Relaxed point defects in ScZr3Sb2 (I4mm)

Each is one defect in a periodic cell, named by the atoms that it adds and removes. Nearby atoms may have rearranged, and its site needn't be the most stable one. Unless it was free, the lattice is the bulk crystal's, which may come from another functional.

One interstitial O atom (OSb18Sc9Zr27), relaxed in r2SCAN with the lattice free:
55
Lattice="-6.2162 -6.2162 8.0016 6.2162 -6.2162 8.0016 -24.8649 0 16.0033" pbc="T T T"
Zr 0.001 -2.105 2.83
Sb -2.068 -2.093 5.021
Zr -4.135 -4.159 5.608
Zr 0.001 -4.168 5.607
Sc -6.215 -2.109 7.977
Sb -8.334 -4.121 8.553
Sb -4.096 -4.121 8.553
O -6.215 -6.24 10.005
Zr -2.049 -8.324 10.813
Zr 2.052 -8.324 10.813
Zr -8.297 -6.24 10.832
Zr -4.133 -6.24 10.832
Zr 0.001 -6.24 10.815
Zr -10.381 -4.156 10.813
Zr -6.215 -4.158 10.832
Zr -12.431 -2.083 10.803
Sb -4.146 -8.309 13.023
Sb 0.001 -8.317 13.042
Sb -12.431 -4.163 13.042
Sb -8.285 -4.17 13.023
Zr -2.079 -10.376 13.61
Zr -14.503 -6.24 13.609
Zr -10.359 -6.24 13.609
Zr -18.647 -2.095 13.609
Zr -6.215 -6.24 13.667
Sc -8.274 -8.298 15.957
Sc -4.157 -8.298 15.957
Sc -16.589 -4.181 15.957
Sc -12.431 -4.154 15.978
Sb -6.215 -10.385 16.566
Sb -18.647 -6.24 16.58
Sb -14.502 -6.24 16.566
Sb -10.36 -6.24 16.566
Sb -22.744 -2.143 16.555
Zr -8.265 -10.372 18.815
Zr -14.515 -8.29 18.815
Zr -10.347 -8.29 18.815
Zr -20.707 -6.24 18.805
Zr -16.588 -6.24 18.805
Zr -12.431 -6.24 18.817
Zr -22.78 -4.189 18.815
Zr -18.647 -4.181 18.805
Sb -10.362 -10.387 21.025
Sb -22.787 -6.24 21.044
Sb -18.647 -6.24 21.027
Sb -14.508 -6.24 21.044
Zr -20.728 -8.32 21.611
Zr -16.567 -8.32 21.611
Sc -14.49 -10.398 23.959
Sc -26.949 -6.24 23.98
Sc -22.778 -6.24 23.98
Sc -18.647 -6.24 23.979
Sb -20.767 -8.359 24.556
Sb -24.864 -8.311 24.568
Zr -20.732 -10.406 26.817
